Relaxed structures: P63/mcm Sc5Si3(0001) on P-3m1 La2O3(0001)

1 cell of Sc5Si3(0001) on 4 of La2O3(0001), with [2-1-10] along [11-20]; the film is strained by −0.4% and −0.4% in the plane and +0.3% along its normal. The learned potential PET-MAD placed the film on the substrate, for up to three pairs of terminations. DFT then relaxed up to 6 Å on each side of the interface, with the rest of the substrate held and the rest of the film rigid, and the same atoms of each slab alone.

The strained slab of P63/mcm Sc5Si3(0001) alone (20 Sc and 12 Si atoms), relaxed in r2SCAN+rVV10:
32
Lattice="7.8482 0 0 -3.9241 6.7967 0 0 0 23.04" pbc="T T F"
Sc 1.002 0.5 6.5
Si 2.987 2.256 6.492
Sc 5.81 2.256 6.501
Sc 1.003 4.012 6.501
Si -1.51 4.853 6.493
Si 2.414 6.457 6.494
Sc 3.913 4.521 7.675
Sc -0.011 6.788 7.675
Sc 6.883 0.603 9.258
Sc 1.898 2.256 9.258
Si 4.729 2.257 9.264
Sc -0.965 3.91 9.258
Si 1.543 4.949 9.265
Si -2.381 6.361 9.264
Sc 3.913 4.522 10.714
Sc -0.012 6.788 10.715
Sc 0.946 0.6 12.134
Sc 5.924 2.257 12.133
Sc 0.946 3.915 12.136
Si 3.069 2.257 12.189
Si -1.552 4.923 12.189
Si 2.374 6.385 12.187
Sc 3.912 4.522 13.639
Sc -0.011 6.785 13.64
Sc 6.878 0.593 14.904
Sc 1.908 2.254 14.911
Sc -0.968 3.918 14.904
Si 4.692 2.257 15.171
Si 1.563 4.981 15.177
Si -2.359 6.326 15.177
Sc 3.915 4.52 16.52
Sc -0.01 6.796 16.521

The interface (24 La, 36 O, 20 Sc and 12 Si atoms), relaxed in r2SCAN+rVV10:
92
Lattice="7.8482 0 0 -3.9241 6.7967 0 0 0 43.2" pbc="T T F"
O -0.001 2.262 7.442
O 3.923 2.262 7.442
O -1.963 5.66 7.442
O 1.961 5.66 7.442
La 1.959 1.127 8.07
La 5.883 1.127 8.07
La -0.003 4.525 8.07
La 3.921 4.525 8.07
O 0.003 0.007 9.605
O 3.927 0.007 9.605
O -1.959 3.405 9.605
O 1.965 3.405 9.605
La -0.003 2.263 11.099
La 3.921 2.263 11.099
La -1.965 5.662 11.099
La 1.959 5.662 11.099
O 1.964 1.134 11.773
O 5.888 1.134 11.773
O 0.002 4.532 11.773
O 3.926 4.532 11.773
O 0 2.266 13.539
O 3.924 2.266 13.539
O -1.962 5.664 13.539
O 1.962 5.664 13.539
La 1.962 1.133 14.197
La 5.886 1.133 14.197
La 0 4.531 14.197
La 3.924 4.531 14.197
O 0 0 15.687
O 3.924 0 15.687
O -1.962 3.398 15.687
O 1.962 3.398 15.687
La 0 2.266 17.178
La 3.924 2.266 17.178
La -1.962 5.664 17.178
La 1.962 5.664 17.178
O 1.962 1.133 17.836
O 5.886 1.133 17.836
O 0 4.531 17.836
O 3.924 4.531 17.836
O 3.928 2.27 19.518
O 1.946 5.636 19.623
O 0.011 2.279 19.727
O -1.962 5.663 19.726
La 2.029 1.177 20.245
La 5.848 1.118 20.282
La 3.899 4.48 20.301
La 0.028 4.556 20.381
O 3.866 0.263 21.697
O 5.735 3.233 21.745
O 2.27 3.255 21.78
O 3.571 6.725 22.165
O 0.148 4.59 23.054
La 3.893 2.14 23.192
La -0.09 2.277 23.228
La -1.927 5.613 23.181
La 2.149 5.524 23.736
O 1.822 1.059 23.958
O 4.165 4.324 24.154
O 5.906 1.92 24.471
Sc 5.367 3.45 25.773
Sc 1.795 1.014 25.951
Si 0.076 2.936 27.119
Sc 6.464 0.539 27.429
Si 3.948 1.639 27.405
Si -3.13 5.693 27.4
Sc -0.337 5.658 27.39
Sc 2.536 4.05 27.562
Sc 1.526 1.174 28.829
Sc 5.622 3.388 28.776
Si 3.165 2.999 30.223
Si -1.497 5.68 30.223
Sc 4.577 0.537 30.281
Si -0.777 1.568 30.292
Sc 0.658 4.042 30.334
Sc 3.516 5.678 30.301
Sc 1.61 1.15 31.735
Sc 5.533 3.416 31.736
Sc 6.501 0.557 33.157
Si 3.993 1.555 33.181
Si 0.07 3.013 33.174
Sc 2.576 4.013 33.155
Si -3.155 5.683 33.183
Sc -0.317 5.684 33.153
Sc 1.609 1.153 34.734
Sc 5.535 3.413 34.735
Sc 4.508 0.663 35.938
Si -0.83 1.454 35.903
Si 3.098 3.11 35.897
Sc 0.586 3.908 35.929
Si -1.359 5.681 35.89
Sc 3.662 5.681 35.942

The strained slab of P63/mcm Sc5Si3(0001) alone (20 Sc and 12 Si atoms), relaxed in r2SCAN+rVV10:
32
Lattice="7.8482 0 0 -3.9241 6.7967 0 0 0 23.04" pbc="T T F"
Sc 1.987 1.119 6.484
Sc -1.942 3.38 6.484
Si 4.359 1.535 7.789
Si 0.435 2.964 7.783
Si -2.764 5.649 7.782
Sc 6.902 0.571 8.132
Sc 2.977 3.929 8.132
Sc 0 5.648 8.133
Sc 1.982 1.116 9.36
Sc -1.937 3.384 9.36
Si -0.395 1.527 10.837
Si 3.53 2.972 10.835
Si -1.105 5.648 10.837
Sc 4.953 0.508 10.887
Sc 1.028 3.991 10.889
Sc 3.897 5.648 10.889
Sc 1.984 1.116 12.314
Sc -1.941 3.382 12.315
Sc 6.875 0.523 13.736
Sc 2.95 3.978 13.734
Sc 0.057 5.649 13.733
Si 4.367 1.52 13.76
Si 0.444 2.978 13.754
Si -2.781 5.648 13.762
Sc 1.983 1.119 15.313
Sc -1.939 3.379 15.314
Sc 4.882 0.628 16.517
Si -0.456 1.42 16.482
Si 3.472 3.076 16.477
Sc 0.96 3.874 16.508
Si -0.985 5.647 16.469
Sc 4.036 5.646 16.521

The interface (24 La, 36 O, 20 Sc and 12 Si atoms), relaxed in r2SCAN+rVV10:
92
Lattice="7.8482 0 0 -3.9241 6.7967 0 0 0 43.2" pbc="T T F"
O -0.001 2.262 6.791
O 3.923 2.262 6.791
O -1.963 5.66 6.791
O 1.961 5.66 6.791
La 1.959 1.127 7.419
La 5.883 1.127 7.419
La -0.003 4.525 7.419
La 3.921 4.525 7.419
O 0.003 0.007 8.954
O 3.927 0.007 8.954
O -1.959 3.405 8.954
O 1.965 3.405 8.954
La -0.003 2.263 10.448
La 3.921 2.263 10.448
La -1.965 5.662 10.448
La 1.959 5.662 10.448
O 1.964 1.134 11.121
O 5.888 1.134 11.121
O 0.002 4.532 11.121
O 3.926 4.532 11.121
O 0 2.266 12.887
O 3.924 2.266 12.887
O -1.962 5.664 12.887
O 1.962 5.664 12.887
La 1.962 1.133 13.545
La 5.886 1.133 13.545
La 0 4.531 13.545
La 3.924 4.531 13.545
O 0 0 15.036
O 3.924 0 15.036
O -1.962 3.398 15.036
O 1.962 3.398 15.036
La 0 2.266 16.526
La 3.924 2.266 16.526
La -1.962 5.664 16.526
La 1.962 5.664 16.526
O 1.962 1.133 17.185
O 5.886 1.133 17.185
O 0 4.531 17.185
O 3.924 4.531 17.185
O 3.941 2.242 18.933
O -1.935 5.66 18.886
O 1.937 5.685 18.97
O -0.024 2.275 19.366
La 2.03 1.079 19.627
La -0.013 4.635 19.649
La 5.771 1.08 19.732
La 3.935 4.545 19.654
O -0.191 6.787 20.918
O 5.703 3.593 21.22
O -3.741 6.505 21.228
O 2.418 3.491 21.321
La -0.01 2.256 22.269
O 5.862 1.077 22.496
La -1.807 5.613 22.558
La 4.001 2.432 22.735
O 0.185 4.45 22.785
La 2.166 5.628 22.937
O 1.931 1.198 23.149
O 4.21 4.641 23.831
Sc 1.663 1.022 25.067
Sc 4.419 4.761 25.849
Si 7.048 0.517 26.096
Si -0.869 5.829 26.173
Si 2.385 3.072 26.511
Sc -0.416 3.163 26.51
Sc 4.506 1.417 26.584
Sc 1.607 5.461 27.623
Sc 1.468 0.738 27.82
Si 0.737 3.157 29.14
Si 3.946 0.451 29.226
Sc 3.563 3.138 29.222
Sc -1.418 4.789 29.201
Sc 6.44 1.476 29.293
Si 3.894 5.803 29.284
Sc 1.546 0.86 30.676
Sc 1.547 5.391 30.678
Si 7.029 0.475 32.116
Sc 4.512 1.462 32.085
Sc -0.457 3.131 32.087
Si 2.394 3.103 32.121
Sc 4.507 4.789 32.086
Si -0.861 5.802 32.12
Sc 1.549 5.394 33.503
Sc 1.545 0.857 33.701
Sc 6.476 1.449 34.821
Sc 3.516 3.094 34.819
Sc -1.428 4.833 34.829
Si 4.009 0.419 35.02
Si 0.702 3.214 35.013
Si 3.859 5.746 35.024
Sc 1.541 5.392 36.361

The strained slab of P63/mcm Sc5Si3(0001) alone (20 Sc and 12 Si atoms), relaxed in r2SCAN+rVV10:
32
Lattice="7.8482 0 0 -3.9241 6.7967 0 0 0 25.6" pbc="T T F"
Sc 1.559 0.81 7.087
Si 7.085 0.457 8.415
Si 2.418 2.999 8.41
Si -0.896 5.77 8.408
Sc 4.516 1.339 8.642
Sc -0.377 3.104 8.644
Sc 4.467 4.782 8.645
Sc 1.559 5.34 9.773
Sc 1.563 0.81 9.949
Si 3.959 0.388 11.34
Si 0.726 3.098 11.341
Si 3.92 5.74 11.339
Sc 6.449 1.416 11.372
Sc 3.564 3.07 11.373
Sc -1.408 4.742 11.375
Sc 1.56 0.809 12.807
Sc 1.561 5.34 12.809
Si 7.043 0.425 14.246
Sc 4.525 1.411 14.215
Sc -0.443 3.08 14.217
Sc 4.521 4.739 14.216
Si 2.408 3.052 14.251
Si -0.847 5.751 14.251
Sc 1.563 5.344 15.634
Sc 1.558 0.807 15.832
Sc 3.53 3.044 16.949
Sc 6.49 1.399 16.952
Sc -1.414 4.783 16.96
Si 0.715 3.164 17.144
Si 4.023 0.369 17.151
Si 3.873 5.696 17.155
Sc 1.555 5.342 18.492
